Relaxed structures: I4/mmm Y2BiO2(103) on Fddd TiSi2(010)

5 cells of Y2BiO2(103) on 8 of TiSi2(010), with [35-1] along [20-1]; the film is strained by −0.9% and −3.9% in the plane and +3.0% along its normal. The learned potential PET-MAD placed the film on the substrate, for up to three pairs of terminations. DFT then relaxed up to 6 Å on each side of the interface, with the rest of the substrate held and the rest of the film rigid, and the same atoms of each slab alone.

The interface (20 Bi, 40 O, 96 Si, 48 Ti and 40 Y atoms), relaxed in r2SCAN+rVV10:
244
Lattice="9.5545 8.5082 0 -9.5545 8.5082 0 0 0 38.4" pbc="T T F"
Si -1.204 2.115 7.503
Si -3.593 6.369 7.503
Si 1.184 6.369 7.503
Si 5.962 6.37 7.503
Si -5.982 10.623 7.503
Si -1.204 10.623 7.503
Si 3.573 10.623 7.503
Si 1.184 14.878 7.503
Ti -2.383 4.252 8.037
Ti 2.394 4.252 8.037
Ti -9.549 8.506 8.037
Ti -4.772 8.506 8.037
Ti 0.005 8.506 8.037
Ti 4.782 8.506 8.037
Ti -2.383 12.76 8.037
Ti 2.394 12.76 8.037
Si 1.194 2.13 8.779
Si -5.972 6.384 8.779
Si -1.194 6.384 8.779
Si 3.583 6.384 8.779
Si -3.583 10.638 8.779
Si 1.194 10.638 8.779
Si 5.971 10.638 8.779
Si -1.194 14.892 8.779
Si -4.775 4.254 9.183
Si 0.002 4.255 9.183
Si 4.779 4.255 9.183
Si -7.164 8.509 9.183
Si -2.387 8.509 9.183
Si 2.391 8.509 9.183
Si 7.168 8.509 9.183
Si 0.002 12.763 9.183
Ti -1.197 2.128 10.111
Ti -3.585 6.383 10.111
Ti 1.192 6.383 10.111
Ti 5.969 6.383 10.111
Ti -5.974 10.636 10.111
Ti -1.197 10.636 10.111
Ti 3.581 10.636 10.111
Ti 1.192 14.891 10.111
Si -0.001 0.001 10.793
Si -2.389 4.255 10.793
Si 2.388 4.255 10.793
Si -4.778 8.509 10.793
Si -0.001 8.509 10.793
Si 4.776 8.509 10.793
Si -2.389 12.764 10.793
Si 2.388 12.764 10.793
Si 1.191 2.126 11.351
Si -5.975 6.38 11.351
Si -1.198 6.38 11.351
Si 3.579 6.38 11.351
Si -3.587 10.634 11.351
Si 1.191 10.634 11.351
Si 5.968 10.634 11.351
Si -1.198 14.888 11.351
Ti -4.777 4.255 12.084
Ti 0 4.255 12.084
Ti 4.777 4.255 12.084
Ti -7.166 8.509 12.084
Ti -2.388 8.509 12.084
Ti 2.389 8.509 12.084
Ti 7.166 8.509 12.084
Ti 0 12.763 12.084
Si -1.194 2.127 12.808
Si -3.583 6.381 12.808
Si 1.194 6.381 12.808
Si 5.972 6.381 12.808
Si -5.972 10.635 12.808
Si -1.194 10.635 12.808
Si 3.583 10.635 12.808
Si 1.194 14.889 12.808
Si 0 0 13.43
Si -2.389 4.254 13.43
Si 2.389 4.254 13.43
Si -4.777 8.508 13.43
Si 0 8.508 13.43
Si 4.777 8.508 13.43
Si -2.389 12.762 13.43
Si 2.389 12.762 13.43
Ti 1.191 2.137 14.197
Ti -5.974 6.382 14.184
Ti -1.199 6.379 14.205
Ti -3.571 10.629 14.214
Ti 1.19 10.648 14.188
Ti 5.967 10.634 14.183
Ti -1.193 14.887 14.213
Ti 3.581 6.381 14.251
Si 2.371 8.518 14.822
Si 7.149 8.504 14.83
Si -4.753 12.758 14.823
Si 4.762 12.764 14.838
Si -0.014 4.263 14.889
Si -7.155 8.513 14.875
Si -2.361 8.501 14.908
Si -0.005 12.763 14.918
Si -1.212 2.123 15.476
Si -3.592 6.389 15.452
Si 1.164 6.402 15.499
Si 5.989 6.373 15.513
Si -5.97 10.645 15.488
Si -1.178 10.634 15.52
Si 3.589 10.626 15.505
Si 1.194 14.885 15.452
Ti 0.019 0.028 16.097
Ti -2.421 4.223 16.118
Ti -4.763 8.523 16.146
Ti 2.376 4.255 16.163
Ti 4.762 8.47 16.216
Ti 2.386 12.769 16.158
Ti -0.018 8.509 16.334
Ti -2.363 12.781 16.273
Si -6.027 6.448 16.931
Si -3.474 10.504 16.931
Si 1.139 2.16 17.002
Si -1.322 6.362 17
Si 5.963 10.585 17.002
Si 1.155 10.761 16.953
Si -1.063 14.864 17.019
Si -4.63 4.159 17.334
Si 4.714 4.388 17.302
Si 3.527 6.383 17.313
Si 7.263 8.416 17.316
Si 2.454 8.451 17.278
Si -0.012 4.258 17.541
Si -7.207 8.59 17.453
Si -2.394 8.43 17.779
Si 0.019 12.807 17.76
Ti -5.987 10.779 18.227
Ti -1.274 2.101 18.311
Ti -1.155 10.622 18.323
Ti 3.537 10.608 18.292
Ti -3.83 6.37 18.402
Ti 6.183 6.378 18.422
Ti 0.958 6.519 18.366
Ti 1.31 14.931 18.399
Si -2.189 4.489 18.647
Si 9.449 8.439 18.601
Si -5.073 8.521 18.65
Si 3.121 13.133 18.624
Si 2.299 4.449 18.692
Si 5.556 9.035 18.846
Si -3.387 11.939 18.794
Si 1.09 9.387 18.903
O 7.125 6.42 20.202
O 0.081 6.641 20.172
O -4.025 6.473 20.389
O 1.518 14.994 20.363
Bi 1.346 1.726 20.458
O 3.686 6.678 20.664
Y -2.033 7.338 20.855
Y -0.132 4.527 21.1
Y -6.039 7.238 21.061
Bi -4.404 10.046 21.089
Y -0.407 15.78 21.14
Y -4.002 4.412 21.164
Bi 7.438 10.134 21.171
Bi 3.732 10.194 21.173
Y 1.609 12.839 21.162
Y -2.212 12.857 21.239
Y 3.618 4.548 21.268
Bi -0.369 10.053 21.27
Y 1.839 7.471 21.384
Y 5.503 7.396 21.462
O -2.044 5.369 21.828
O 3.551 13.72 21.835
O -0.317 13.725 21.857
O 5.534 5.264 22.044
O 1.697 5.363 21.993
O -0.207 3.968 23.308
O 1.652 12.466 23.349
O -4.026 4.027 23.351
O 3.572 3.972 23.418
O -2.156 12.437 23.422
Y -2.101 4.867 24.02
Bi -7.877 7.654 24.038
Y 3.576 13.34 24.037
Y 1.662 4.845 24.137
Bi -4.19 7.63 24.078
Y -0.245 13.316 24.092
Y -0.248 1.938 24.203
Bi -0.316 7.592 24.235
Bi 7.558 7.622 24.185
Y -5.979 10.424 24.227
Y -2.147 10.388 24.234
Y 1.679 10.407 24.212
Y 5.516 10.462 24.206
Y -4.052 13.321 24.189
Bi 3.631 7.58 24.336
O -2.136 2.817 24.903
O 1.66 2.769 24.899
O -4.063 11.251 24.909
O -0.229 11.265 24.906
O 3.593 11.294 24.884
O -0.233 1.525 26.404
O -5.966 10.033 26.404
O -2.144 10.033 26.404
O 1.677 10.033 26.404
O 5.499 10.033 26.404
Y -2.146 2.4 27.103
Y 1.676 2.401 27.103
Y -4.056 10.909 27.103
Y -0.235 10.909 27.103
Y 3.587 10.909 27.103
Bi -4.057 5.206 27.16
Bi -0.235 5.206 27.16
Bi 3.587 5.206 27.16
Y -5.967 7.975 27.162
Y -2.145 7.975 27.162
Y 1.677 7.975 27.162
Y 5.498 7.975 27.162
Bi -2.146 13.714 27.16
Bi 1.676 13.714 27.16
Y -0.234 16.483 27.162
O -7.877 8.826 27.881
O -4.056 8.826 27.881
O -0.234 8.826 27.881
O 3.588 8.826 27.881
O 7.41 8.826 27.881
O -5.966 7.673 29.41
O -2.144 7.673 29.41
O 1.678 7.673 29.41
O 5.5 7.673 29.41
O -0.233 16.181 29.41
Y -7.877 8.547 30.033
Y -4.056 8.547 30.033
Y -0.234 8.547 30.033
Y 3.588 8.547 30.033
Y 7.41 8.547 30.033
Bi -0.24 2.916 30.088
Bi -5.972 11.424 30.088
Bi -2.151 11.424 30.088
Bi 1.671 11.425 30.088
Bi 5.493 11.425 30.088
Y -5.967 5.714 30.341
Y -2.145 5.714 30.341
Y 1.677 5.714 30.341
Y 5.498 5.714 30.341
Y -0.234 14.222 30.341
O -4.055 6.567 31.023
O -0.233 6.567 31.023
O 3.589 6.567 31.023
O -2.144 15.076 31.023
O 1.678 15.076 31.023

The strained slab of I4/mmm Y2BiO2(103) alone (20 Bi, 40 O and 40 Y atoms), relaxed in r2SCAN+rVV10:
100
Lattice="9.5545 8.5082 0 -9.5545 8.5082 0 0 0 24" pbc="T T F"
O -4.066 6.167 6.635
O -0.243 6.166 6.635
O 3.578 6.166 6.636
O -2.156 14.674 6.636
O 1.665 14.674 6.634
Y -5.98 7.02 7.285
Y -2.154 7.021 7.286
Y 1.669 7.02 7.289
Y 5.488 7.021 7.292
Y -0.247 15.528 7.288
Y -4.066 4.168 7.632
Y -0.243 4.167 7.633
Y 3.578 4.167 7.634
Bi -7.885 9.808 7.634
Bi -4.069 9.81 7.635
Bi -0.252 9.809 7.634
Bi 3.576 9.807 7.639
Bi 7.399 9.807 7.639
Y -2.156 12.675 7.634
Y 1.666 12.674 7.632
O -2.155 5.072 8.252
O 1.667 5.072 8.254
O 5.489 5.073 8.255
O -0.244 13.58 8.254
O 3.577 13.579 8.251
O -4.066 3.863 9.776
O -0.244 3.865 9.777
O 3.578 3.866 9.778
O -2.155 12.374 9.778
O 1.666 12.372 9.777
Y -2.156 4.714 10.488
Y 1.667 4.717 10.491
Y -4.066 13.226 10.491
Y -0.245 13.224 10.491
Y 3.577 13.221 10.488
Y -0.244 1.791 10.585
Y -5.977 10.301 10.585
Y -2.155 10.3 10.585
Y 1.667 10.299 10.586
Y 5.489 10.297 10.586
Bi -7.871 7.397 10.725
Bi -4.067 7.393 10.734
Bi -0.262 7.397 10.726
Bi 3.576 7.4 10.723
Bi 7.402 7.4 10.724
O -2.155 2.68 11.292
O 1.667 2.681 11.291
O -4.066 11.19 11.291
O -0.244 11.189 11.291
O 3.578 11.188 11.292
O -0.243 1.5 12.788
O -5.976 10.008 12.788
O -2.154 10.008 12.788
O 1.668 10.008 12.788
O 5.489 10.008 12.788
Y -2.155 2.376 13.486
Y 1.666 2.376 13.486
Bi -4.067 5.181 13.544
Bi -0.245 5.181 13.544
Bi 3.577 5.181 13.544
Y -5.977 7.95 13.546
Y -2.155 7.95 13.546
Y 1.667 7.95 13.546
Y 5.488 7.95 13.546
Y -4.066 10.884 13.486
Y -0.245 10.884 13.486
Y 3.577 10.884 13.486
Bi -2.156 13.689 13.544
Bi 1.666 13.689 13.544
Y -0.244 16.458 13.546
O -7.887 8.801 14.265
O -4.066 8.801 14.265
O -0.244 8.801 14.265
O 3.578 8.801 14.265
O 7.4 8.801 14.265
O -5.975 7.648 15.794
O -2.154 7.648 15.794
O 1.668 7.649 15.794
O 5.49 7.649 15.794
O -0.243 16.157 15.794
Y -7.887 8.522 16.417
Y -4.065 8.522 16.417
Y -0.244 8.522 16.417
Y 3.578 8.522 16.417
Y 7.4 8.522 16.417
Bi -0.25 2.892 16.472
Bi -5.982 11.4 16.472
Bi -2.161 11.4 16.472
Bi 1.661 11.4 16.472
Bi 5.483 11.4 16.472
Y -5.977 5.689 16.725
Y -2.155 5.689 16.725
Y 1.667 5.689 16.725
Y 5.489 5.689 16.725
Y -0.244 14.197 16.725
O -4.065 6.543 17.406
O -0.243 6.543 17.406
O 3.579 6.543 17.406
O -2.154 15.051 17.406
O 1.668 15.051 17.406
